Relaxed structures: P63/mmc GaSe(0001) on P21/c Ag2SiS3(10-1)

6 cells of GaSe(0001) on 1 of Ag2SiS3(10-1), with [1-100] along [010]; the film is strained by +2.4% and +1.6% in the plane and −0.9% along its normal. The learned potential PET-MAD placed the film on the substrate, for up to three pairs of terminations. DFT then relaxed up to 6 Å on each side of the interface, with the rest of the substrate held and the rest of the film rigid, and the same atoms of each slab alone.

The interface (24 Ag, 36 Ga, 36 S, 36 Se and 12 Si atoms), relaxed in r2SCAN+rVV10:
144
Lattice="6.6115 0 0 0 11.5389 0 0 0 57.6" pbc="T T F"
S 4.198 0.822 6.982
S 4.877 8.892 7.026
Ag 2.662 9.858 7.103
S 0.827 11.297 7.665
Si 5.295 10.809 7.772
Ag 3.349 1.84 9.048
Ag 3.798 8.373 9.347
Si 0.85 11.022 9.809
S 5.342 10.746 10.004
Ag 0.905 3.632 10.123
S 4.996 3.421 10.19
S 5.479 6.8 10.367
S 1.849 9.319 10.561
S 1.556 1.223 10.787
S 2.246 5.504 11.005
Si 4.414 5.214 11.124
Ag 3.842 0.478 11.545
Ag 0.186 8.002 12.137
Ag 6.21 2.492 12.337
Ag 2.574 9.777 12.978
Si 2.28 5.275 13.194
S 4.436 4.983 13.316
S 4.982 9.268 13.531
S 4.6 1.23 13.751
S 1.294 3.565 13.882
S 1.676 7.066 14.102
S 1.13 11.351 14.317
Si 5.585 11.059 14.439
Ag 5.88 6.557 14.655
Ag 3.083 2.45 15.414
Ag 3.529 8.254 15.509
Ag 0.731 4.146 16.269
Si 1.026 11.183 16.485
S 5.482 10.891 16.607
S 4.935 3.637 16.822
S 5.317 7.139 17.042
S 2.011 9.474 17.172
S 1.629 1.436 17.392
S 2.176 5.721 17.607
Si 4.332 5.429 17.73
Ag 4.037 0.927 17.945
Ag 0.223 8.358 18.705
Ag 6.388 2.624 18.8
Ag 2.574 10.055 19.559
Si 2.28 5.553 19.775
S 4.436 5.261 19.898
S 4.982 9.546 20.112
S 4.6 1.508 20.333
S 1.294 3.843 20.463
S 1.676 7.345 20.683
S 1.13 0.091 20.898
Si 5.585 11.338 21.021
Ag 5.88 6.836 21.236
Ag 2.926 2.622 21.897
Ag 3.48 8.605 22.084
Ag 0.556 4.569 22.69
Si 1.118 11.398 23.093
S 5.552 11.11 23.211
S 4.861 3.859 23.422
S 5.165 7.32 23.631
S 2.154 9.795 23.854
S 1.714 1.657 24.027
Ag 4.233 1.448 24.113
S 2.051 5.904 24.162
Si 4.173 5.621 24.396
Ag 0.409 8.277 24.92
Ag 0.017 3.21 25.137
Si 1.985 5.828 26.382
S 4.149 5.388 26.537
S 1.593 7.76 27.094
S 0.864 4.283 27.159
Ag 5.889 6.901 27.44
Se 5.459 0.029 30.02
Se 2.161 1.947 30.023
Se 5.441 3.861 30.034
Se 2.167 9.661 30.032
Se 2.175 5.789 30.069
Se 5.45 7.71 30.059
Ga 6.567 1.947 31.148
Ga 6.577 9.672 31.149
Ga 3.253 0.039 31.165
Ga 3.253 3.853 31.178
Ga 6.565 5.76 31.158
Ga 3.22 7.727 31.173
Ga 3.257 0.028 33.595
Ga 6.562 1.947 33.588
Ga 3.252 3.865 33.602
Ga 6.559 5.791 33.596
Ga 3.254 7.721 33.603
Ga 6.557 9.639 33.592
Se 5.462 0.024 34.719
Se 2.157 1.947 34.719
Se 5.462 3.87 34.719
Se 2.157 5.793 34.719
Se 5.462 7.716 34.719
Se 2.157 9.639 34.719
Se 3.249 0.023 37.967
Se 6.555 1.946 37.967
Se 3.249 3.869 37.967
Se 6.555 5.793 37.967
Se 3.249 7.716 37.967
Se 6.555 9.639 37.967
Ga 5.457 0.023 39.097
Ga 2.151 1.946 39.097
Ga 5.457 3.869 39.097
Ga 2.151 5.792 39.097
Ga 5.457 7.715 39.097
Ga 2.151 9.638 39.097
Ga 5.46 0.025 41.534
Ga 2.154 1.948 41.534
Ga 5.46 3.871 41.534
Ga 2.154 5.795 41.534
Ga 5.46 7.718 41.534
Ga 2.154 9.641 41.534
Se 3.251 0.026 42.661
Se 6.556 1.949 42.661
Se 3.251 3.872 42.661
Se 6.556 5.795 42.661
Se 3.251 7.718 42.661
Se 6.556 9.642 42.661
Se 5.462 0.027 45.911
Se 2.156 1.95 45.911
Se 5.462 3.873 45.911
Se 2.156 5.796 45.911
Se 5.462 7.719 45.911
Se 2.156 9.643 45.911
Ga 3.253 0.027 47.038
Ga 6.559 1.95 47.038
Ga 3.253 3.873 47.038
Ga 6.559 5.796 47.038
Ga 3.253 7.719 47.038
Ga 6.559 9.642 47.038
Ga 3.255 0.023 49.482
Ga 6.561 1.946 49.482
Ga 3.255 3.869 49.482
Ga 6.561 5.793 49.482
Ga 3.255 7.716 49.482
Ga 6.561 9.639 49.482
Se 5.462 0.024 50.612
Se 2.156 1.947 50.612
Se 5.462 3.87 50.612
Se 2.156 5.793 50.612
Se 5.462 7.716 50.612
Se 2.156 9.64 50.612

The strained slab of P63/mmc GaSe(0001) alone (36 Ga and 36 Se atoms), relaxed in r2SCAN+rVV10:
72
Lattice="6.6115 0 0 0 11.5389 0 0 0 33.6" pbc="T T F"
Se 5.459 0.026 6.503
Se 2.153 1.95 6.502
Se 5.459 3.874 6.502
Se 2.154 5.797 6.502
Se 5.459 7.718 6.503
Se 2.154 9.643 6.503
Ga 3.25 0.027 7.633
Ga 6.554 1.949 7.632
Ga 3.25 3.872 7.633
Ga 6.554 5.794 7.633
Ga 3.25 7.719 7.633
Ga 6.555 9.641 7.633
Ga 3.255 0.025 10.075
Ga 6.561 1.949 10.075
Ga 3.255 3.872 10.075
Ga 6.561 5.794 10.076
Ga 3.255 7.717 10.076
Ga 6.561 9.64 10.075
Se 5.463 0.026 11.205
Se 2.158 1.949 11.205
Se 5.463 3.873 11.205
Se 2.158 5.796 11.205
Se 5.463 7.719 11.205
Se 2.158 9.642 11.205
Se 3.25 0.026 14.453
Se 6.556 1.949 14.453
Se 3.25 3.872 14.453
Se 6.556 5.795 14.453
Se 3.25 7.718 14.453
Se 6.556 9.642 14.453
Ga 5.458 0.025 15.583
Ga 2.153 1.948 15.583
Ga 5.458 3.872 15.583
Ga 2.153 5.795 15.583
Ga 5.458 7.718 15.583
Ga 2.153 9.641 15.583
Ga 5.461 0.028 18.02
Ga 2.155 1.951 18.02
Ga 5.461 3.874 18.02
Ga 2.155 5.797 18.02
Ga 5.461 7.72 18.02
Ga 2.155 9.643 18.02
Se 3.252 0.028 19.147
Se 6.558 1.952 19.147
Se 3.252 3.875 19.147
Se 6.558 5.798 19.147
Se 3.252 7.721 19.147
Se 6.558 9.644 19.147
Se 5.463 0.029 22.397
Se 2.158 1.952 22.397
Se 5.463 3.876 22.397
Se 2.158 5.799 22.397
Se 5.463 7.722 22.397
Se 2.158 9.645 22.397
Ga 3.254 0.029 23.524
Ga 6.56 1.952 23.524
Ga 3.254 3.876 23.524
Ga 6.56 5.799 23.524
Ga 3.254 7.722 23.524
Ga 6.56 9.645 23.524
Ga 3.256 0.026 25.968
Ga 6.562 1.949 25.968
Ga 3.256 3.872 25.968
Ga 6.562 5.795 25.968
Ga 3.256 7.718 25.968
Ga 6.562 9.642 25.968
Se 5.463 0.026 27.098
Se 2.158 1.95 27.098
Se 5.463 3.873 27.098
Se 2.158 5.796 27.098
Se 5.463 7.719 27.098
Se 2.158 9.642 27.098
